Relaxed structures: I4/mmm In(110) on C2/c CaAl4O7(11-1)

11 cells of In(110) on 2 of CaAl4O7(11-1), with [1-13] along [1-10]; the film is strained by +4.5% and +1.4% in the plane and −4.6% along its normal. The learned potential PET-MAD placed the film on the substrate, for up to three pairs of terminations. DFT then relaxed up to 6 Å on each side of the interface, with the rest of the substrate held and the rest of the film rigid, and the same atoms of each slab alone.

The strained slab of I4/mmm In(110) alone (In55), relaxed in r2SCAN+rVV10:
55
Lattice="7.7944 0 0 -2.9457 16.5136 0 0 0 22.4" pbc="T T F"
In 2.306 0.908 6.604
In -0.646 10.575 6.631
In -2.27 14.589 6.599
In 2.486 15.965 6.597
In 6.758 2.349 6.723
In 3.674 3.776 6.685
In 0.512 5.05 6.689
In 4.158 11.712 6.66
In 1.209 13.058 6.713
In 5.24 6.459 6.763
In 3.142 8.79 6.752
In 0.251 7.896 8.042
In 7.755 0.174 9.023
In 4.634 1.664 9.049
In 0.167 15.291 8.962
In 1.538 3.119 9.074
In 2.937 6.208 9.062
In 5.13 9.249 9.085
In 1.72 10.705 9.123
In -1.38 12.384 9.098
In 3.306 13.757 9.093
In 6.212 4.676 9.218
In 2.355 0.962 11.255
In 7.048 2.463 11.255
In 3.946 3.965 11.255
In 0.843 5.466 11.255
In 5.536 6.967 11.255
In 2.434 8.468 11.255
In -0.669 9.969 11.255
In 4.024 11.471 11.255
In 0.922 12.972 11.255
In -2.18 14.473 11.255
In 2.512 15.974 11.255
In 0.01 0.206 13.483
In 4.703 1.707 13.483
In 1.601 3.208 13.483
In 6.293 4.71 13.483
In 3.191 6.211 13.483
In 0.088 7.712 13.483
In 4.781 9.213 13.483
In 1.679 10.715 13.483
In -1.423 12.216 13.483
In 3.269 13.717 13.483
In 0.167 15.218 13.483
In 2.357 0.961 15.71
In 7.049 2.462 15.71
In 3.947 3.963 15.71
In 0.845 5.464 15.71
In 5.537 6.966 15.71
In 2.435 8.467 15.71
In -0.667 9.968 15.71
In 4.025 11.469 15.71
In 0.923 12.971 15.71
In -2.179 14.472 15.71
In 2.513 15.973 15.71

The interface (Al64Ca16In55O112), relaxed in r2SCAN+rVV10:
247
Lattice="7.7944 0 0 -2.9457 16.5136 0 0 0 43.2" pbc="T T F"
O 1.277 4.277 7.391
O -0.196 12.534 7.391
Ca 6.78 3.909 7.585
Ca 5.308 12.166 7.585
O 5.773 0.108 7.692
O 4.3 8.364 7.692
O 4.442 2.795 7.823
O 2.969 11.052 7.823
Al 2.629 3.073 7.907
Al 1.156 11.33 7.907
O 1.761 1.622 8.037
O 0.289 9.879 8.037
O 5.203 5.51 8.191
O 3.73 13.767 8.191
Al 5.303 7.218 8.398
Al 3.83 15.475 8.398
Al 5.264 1.45 8.66
Al 3.791 9.707 8.66
Al 1.33 5.114 8.962
Al -0.143 13.37 8.962
O 6.93 2.191 9.227
O 5.457 10.448 9.227
Al 0.748 1.224 9.342
Al -0.725 9.48 9.342
O 2.729 4.112 9.403
O 1.564 6.747 9.372
O -1.252 7.814 9.39
O 1.256 12.369 9.403
O 0.091 15.003 9.372
O -2.725 16.071 9.39
Al 4.316 4.798 9.544
Al 2.843 13.055 9.544
O -0.164 4.726 9.803
O -1.637 12.983 9.803
O 4.625 0.835 10.142
O 3.152 9.091 10.142
Al 2.687 7.456 10.45
Al 1.214 15.713 10.45
Al 6.808 3.41 10.586
O 5.104 3.694 10.603
O 4.064 6.261 10.62
Al 5.335 11.667 10.586
O 3.631 11.95 10.603
O 2.591 14.518 10.62
O 1.458 1.602 10.914
O -0.015 9.859 10.914
Ca -0.274 6.87 11.188
Ca -1.746 15.127 11.188
Ca 3.638 2.191 11.691
Ca 2.165 10.448 11.691
O 1.815 7.55 11.963
O 0.342 15.807 11.963
O -0.499 2.969 12.221
O -1.972 11.226 12.221
Al 4.383 5.557 12.277
Al 2.911 13.814 12.277
Al 0.701 1.672 12.492
O 6.117 5.414 12.451
Al -0.772 9.929 12.492
O 4.644 13.671 12.451
O 3.334 4.252 12.711
O 1.862 12.508 12.711
O 0.119 0.062 12.761
O -1.353 8.319 12.761
Al 6.933 4.234 13.46
O 4.054 6.855 13.496
Al 2.537 7.807 13.508
Al 5.46 12.491 13.46
O 2.581 15.112 13.496
Al 1.064 16.064 13.508
O 4.503 1.224 13.732
O 3.031 9.481 13.732
O 1.721 2.277 13.774
O 0.248 10.534 13.774
Al 2.214 3.951 13.998
O 0.697 4.902 14.009
Al 5.613 7.524 14.046
Al 0.741 12.208 13.998
O -0.776 13.159 14.009
Al 4.14 15.781 14.046
O 6.105 3.439 14.745
O 4.632 11.695 14.745
O 1.417 7.506 14.794
O -0.056 15.763 14.794
Al 5.523 1.829 15.013
Al 4.051 10.086 15.013
O 6.429 6.344 15.055
O 4.956 14.601 15.055
Al 0.374 6.202 15.219
Al -1.099 14.458 15.219
O 6.743 0.544 15.273
O 5.27 8.801 15.273
O 2.892 4.173 15.591
O 1.42 12.429 15.591
Ca 2.464 1.313 15.789
Ca 0.991 9.57 15.789
Ca 5.044 4.79 16.319
Ca 3.571 13.047 16.319
O 4.615 1.931 16.517
O 3.143 10.188 16.517
O 0.765 5.559 16.835
O -0.708 13.816 16.835
Al 5.661 8.159 16.889
Al 4.188 16.416 16.889
Al 1.985 4.274 17.095
O -0.394 8.016 17.054
Al 0.512 12.531 17.095
O -1.866 16.273 17.054
O 4.618 6.854 17.314
O 3.145 15.111 17.314
O 1.403 2.665 17.363
O -0.07 10.922 17.363
O 6.811 1.201 18.099
Al 5.294 2.153 18.111
Al 0.423 6.837 18.063
O 5.338 9.458 18.099
Al 3.821 10.409 18.111
Al -1.05 15.093 18.063
O 5.787 3.827 18.335
O 4.314 12.084 18.335
O 3.005 4.879 18.376
O 1.532 13.136 18.376
Al 0.575 1.87 18.648
Al 3.498 6.554 18.6
O 1.981 7.505 18.612
Al -0.898 10.126 18.648
Al 2.025 14.81 18.6
O 0.508 15.762 18.612
O -0.406 6.041 19.348
O -1.879 14.298 19.348
O 4.173 1.852 19.397
O 2.701 10.109 19.397
Al 6.817 4.433 19.631
Al 5.335 12.696 19.635
O 1.378 0.682 19.657
O -0.098 8.938 19.654
Al 3.117 0.555 19.809
Al 1.642 8.81 19.808
O 0.246 3.143 19.907
O -1.242 11.403 19.893
O 4.228 6.764 20.147
O 2.781 15.028 20.133
Ca 3.787 3.918 20.371
Ca 2.318 12.172 20.355
Ca 6.31 7.414 20.977
Ca 4.86 15.674 20.999
O 5.966 4.495 21.183
O 4.49 12.761 21.198
O 2.038 8.128 21.411
O 0.589 16.388 21.407
Al 0.697 2.562 21.536
Al -0.794 10.808 21.507
O 2.436 2.347 21.62
Al 3.3 6.867 21.632
O 0.946 10.619 21.574
Al 1.85 15.131 21.61
O 2.689 5.264 21.846
O 1.208 13.538 21.806
O 7.506 1.268 22.112
O 6.011 9.517 22.074
Al 3.234 1.153 22.608
Al 1.718 9.431 22.585
O 0.435 3.829 22.848
Al 6.661 4.766 22.766
O 4.408 7.437 22.801
O -1.043 12.068 22.826
Al 5.185 13.019 22.788
O 2.952 15.682 22.789
O -0.633 6.43 22.93
O -2.081 14.674 22.961
Al 4.796 9.043 23.244
O 3.261 10.013 23.223
Al 0.503 12.934 23.238
Al 6.298 0.761 23.281
O 4.769 1.743 23.276
Al 1.978 4.702 23.302
O 2.259 0.505 23.891
O 0.706 8.822 23.857
O 5.658 4.293 24.113
O 2.81 3.477 24.235
Al 0.336 7.157 24.16
O 1.346 11.713 24.158
O 4.254 12.494 24.174
Al -1.091 15.364 24.203
O 1.699 6.082 24.364
Al 3.016 11.314 24.419
O 0.22 14.22 24.401
Al 4.482 3.059 24.453
Ca 1.013 2.119 24.846
Ca -0.529 10.447 24.81
O 6.929 0.982 24.89
O 5.347 9.406 24.857
In 5.688 5.372 26.13
In 2.728 6.364 26.36
In 4.891 13.126 26.381
In 1.292 14.222 26.363
In 4.049 9.094 26.525
In 3.367 16.316 26.541
In -0.244 7.676 26.985
In -1.348 15.815 27.091
In 4.587 2.509 27.15
In 0.55 4.299 27.224
In 2.056 11.392 27.168
In -1.352 10.943 28.186
In 1.878 1.955 28.691
In 5.089 7.954 29.144
In 4.566 0.216 29.234
In 3.38 4.831 29.188
In 1.447 9.199 29.245
In 0.008 13.679 29.227
In 6.438 3.046 29.425
In 4.721 15.184 29.42
In 0.076 6.105 29.541
In 3.557 12.143 29.496
In 7.016 0.804 31.518
In 3.914 2.306 31.518
In 0.812 3.807 31.518
In 5.504 5.308 31.518
In 2.402 6.809 31.518
In -0.7 8.31 31.518
In 3.992 9.812 31.518
In 0.89 11.313 31.518
In -2.212 12.814 31.518
In 2.48 14.315 31.518
In -0.622 15.817 31.518
In 4.671 0.048 33.745
In 1.569 1.55 33.745
In 6.261 3.051 33.745
In 3.159 4.552 33.745
In 0.057 6.053 33.745
In 4.749 7.555 33.745
In 1.647 9.056 33.745
In -1.455 10.557 33.745
In 3.237 12.058 33.745
In 0.135 13.559 33.745
In 4.827 15.061 33.745
In 7.017 0.803 35.973
In 3.915 2.304 35.973
In 0.813 3.805 35.973
In 5.505 5.307 35.973
In 2.403 6.808 35.973
In -0.699 8.309 35.973
In 3.993 9.81 35.973
In 0.891 11.312 35.973
In -2.211 12.813 35.973
In 2.481 14.314 35.973
In -0.621 15.815 35.973

The interface (Al64Ca16In55O112), relaxed in r2SCAN+rVV10:
247
Lattice="7.7944 0 0 -2.9457 16.5136 0 0 0 43.2" pbc="T T F"
O 6.026 0.185 7.144
O 4.553 8.442 7.144
O 4.657 2.745 7.386
O 3.184 11.002 7.386
O 1.674 1.76 7.499
Al 2.997 2.747 7.508
O 0.202 10.016 7.499
Al 1.524 11.004 7.508
O 5.372 5.603 7.662
O 3.899 13.859 7.662
Al 5.573 7.266 7.763
Al 4.101 15.522 7.763
Al 5.597 1.502 8.163
Al 4.124 9.759 8.163
O 2.724 4.308 8.294
O 1.252 12.564 8.294
Al 4.402 4.862 8.842
Al 1.361 5.25 8.776
O 1.58 6.902 8.788
Al 2.929 13.119 8.842
Al -0.112 13.506 8.776
O 0.107 15.159 8.788
Al 0.794 1.302 8.91
O 7.06 2.226 8.921
O -1.127 7.874 8.922
Al -0.678 9.559 8.91
O 5.587 10.482 8.921
O -2.6 16.131 8.922
O 4.705 0.909 9.564
O 3.232 9.165 9.564
O 0.05 4.788 9.703
O -1.423 13.045 9.703
Al 2.745 7.548 9.889
Al 1.272 15.805 9.889
Al 6.768 3.491 10.111
O 5.044 3.791 10.053
O 3.957 6.208 10.066
Al 5.295 11.748 10.111
O 3.571 12.048 10.053
O 2.484 14.464 10.066
O 1.581 1.663 10.449
O 0.108 9.92 10.449
Ca -0.261 6.936 10.768
Ca -1.734 15.193 10.768
Ca 3.731 2.172 11.25
Ca 2.258 10.429 11.25
O 1.866 7.63 11.414
O 0.393 15.887 11.414
O 7.223 2.93 11.74
Al 4.371 5.55 11.711
O 5.75 11.187 11.74
Al 2.898 13.807 11.711
Al 0.689 1.679 11.976
O 6.109 5.432 11.961
Al -0.783 9.936 11.976
O 4.636 13.689 11.961
O 0.119 0.062 12.249
O 3.279 4.287 12.164
O -1.353 8.319 12.249
O 1.806 12.544 12.164
Al 6.933 4.234 12.948
Al 5.46 12.491 12.948
O 4.054 6.855 12.984
Al 2.537 7.807 12.996
O 2.581 15.112 12.984
Al 1.064 16.064 12.996
O 4.503 1.224 13.22
O 3.031 9.481 13.22
O 1.721 2.277 13.261
O 0.248 10.534 13.261
Al 2.214 3.951 13.485
O 0.697 4.902 13.497
Al 5.613 7.524 13.534
Al 0.741 12.208 13.485
O -0.776 13.159 13.497
Al 4.14 15.781 13.534
O 6.105 3.439 14.233
O 4.632 11.695 14.233
O 1.417 7.506 14.282
O -0.056 15.763 14.282
Al 5.523 1.829 14.501
O 6.429 6.344 14.542
Al 4.051 10.086 14.501
O 4.956 14.601 14.542
Al 0.374 6.202 14.707
Al -1.099 14.458 14.707
O 6.743 0.544 14.761
O 5.27 8.801 14.761
O 2.892 4.173 15.079
O 1.42 12.429 15.079
Ca 2.464 1.313 15.277
Ca 0.991 9.57 15.277
Ca 5.044 4.79 15.807
Ca 3.571 13.047 15.807
O 4.615 1.931 16.005
O 3.143 10.188 16.005
O 0.765 5.559 16.323
O -0.708 13.816 16.323
Al 5.661 8.159 16.377
Al 4.188 16.416 16.377
O -0.394 8.016 16.542
O -1.866 16.273 16.542
Al 1.985 4.274 16.583
Al 0.512 12.531 16.583
O 4.618 6.854 16.802
O 3.145 15.111 16.802
O 1.403 2.665 16.851
O -0.07 10.922 16.851
O 6.811 1.201 17.587
Al 5.294 2.153 17.599
Al 0.423 6.837 17.55
O 5.338 9.458 17.587
Al 3.821 10.409 17.599
Al -1.05 15.093 17.55
O 5.787 3.827 17.823
O 4.314 12.084 17.823
O 3.005 4.879 17.864
O 1.532 13.136 17.864
Al 0.575 1.87 18.136
Al 3.498 6.554 18.088
O 1.981 7.505 18.1
Al -0.898 10.126 18.136
Al 2.025 14.81 18.088
O 0.508 15.762 18.1
O -0.406 6.041 18.835
O -1.879 14.298 18.835
O 4.173 1.852 18.885
O 2.701 10.109 18.885
O 1.391 0.69 19.145
Al 6.807 4.432 19.104
O -0.082 8.947 19.145
Al 5.334 12.689 19.104
Al 3.131 0.547 19.309
Al 1.658 8.804 19.309
O 0.233 3.147 19.363
O -1.24 11.404 19.363
O 4.191 6.735 19.674
O 2.712 14.976 19.679
Ca 3.771 3.919 19.881
Ca 2.287 12.176 19.884
Ca 6.336 7.38 20.438
Ca 4.859 15.62 20.438
O 5.94 4.537 20.636
O 4.461 12.801 20.64
O 2.06 8.148 20.909
O 0.582 16.382 20.895
Al 0.643 2.515 20.981
Al -0.833 10.785 20.988
O 0.906 10.614 21.13
O 2.381 2.362 21.153
Al 3.258 6.84 21.16
Al 1.782 15.078 21.169
O 7.401 1.195 21.366
O 5.932 9.465 21.397
O 2.694 5.226 21.454
O 1.214 13.472 21.483
Al 3.231 1.164 22.097
Al 1.737 9.444 22.123
Al 6.608 4.735 22.24
O 0.333 3.774 22.254
O -1.159 12.045 22.25
Al 5.11 12.995 22.257
O 4.315 7.486 22.379
O 2.828 15.736 22.388
O -0.713 6.414 22.526
O -2.211 14.676 22.547
Al 6.251 0.898 22.625
O 4.771 1.899 22.597
Al 4.777 9.163 22.648
O 3.289 10.145 22.669
Al 1.913 4.467 22.807
Al 0.415 12.714 22.833
O 2.443 0.353 23.382
O 0.952 8.604 23.395
O 5.424 4.494 23.508
O 3.938 12.729 23.536
Al 0.432 6.986 23.761
O 1.201 11.464 23.804
Al -1.055 15.26 23.761
Al 4.477 3.101 23.931
O 2.727 3.289 23.856
O 1.633 5.75 23.981
Al 2.943 11.372 23.968
O 0.126 13.998 24.006
O 6.925 0.942 24.217
Ca 5.284 6.687 24.279
O 5.425 9.187 24.263
Ca 3.783 14.99 24.343
Ca 1.193 1.5 24.824
Ca -0.274 9.7 24.895
O -0.491 7.282 25.227
O -1.977 15.589 25.228
In 5.693 1.805 25.947
In 2.257 4.967 25.995
In 3.988 9.417 25.976
In 0.53 13.409 26.122
In 3.118 12.232 26.839
In -1.777 11.817 27.017
In -0.06 3.584 27.194
In 1.972 15.798 27.151
In -0.597 6.623 27.303
In -1.571 15.442 27.345
In 4.146 6.751 27.473
In 2.93 1.825 27.872
In -0.183 9.701 28.616
In 5.063 4.052 28.854
In 7.184 1.072 28.954
In 1.791 7.326 29.08
In 3.801 14.262 29.087
In 4.642 9.29 29.274
In 2.098 11.439 29.506
In 1.657 3.857 29.674
In -1.178 12.894 29.659
In 0.522 15.806 29.722
In 5.637 0.052 31.638
In 2.535 1.553 31.638
In 7.227 3.055 31.638
In 4.125 4.556 31.638
In 1.023 6.057 31.638
In 5.715 7.558 31.638
In 2.613 9.059 31.638
In -0.489 10.561 31.638
In 4.203 12.062 31.638
In 1.101 13.563 31.638
In -2.001 15.064 31.638
In 0.19 0.797 33.865
In 4.882 2.299 33.865
In 1.78 3.8 33.865
In 6.472 5.301 33.865
In 3.37 6.802 33.865
In 0.268 8.303 33.865
In 4.96 9.805 33.865
In 1.858 11.306 33.865
In -1.244 12.807 33.865
In 3.448 14.308 33.865
In 0.346 15.81 33.865
In 5.638 0.051 36.093
In 2.536 1.552 36.093
In 7.228 3.053 36.093
In 4.126 4.554 36.093
In 1.024 6.056 36.093
In 5.716 7.557 36.093
In 2.614 9.058 36.093
In -0.488 10.559 36.093
In 4.204 12.061 36.093
In 1.102 13.562 36.093
In -2 15.063 36.093
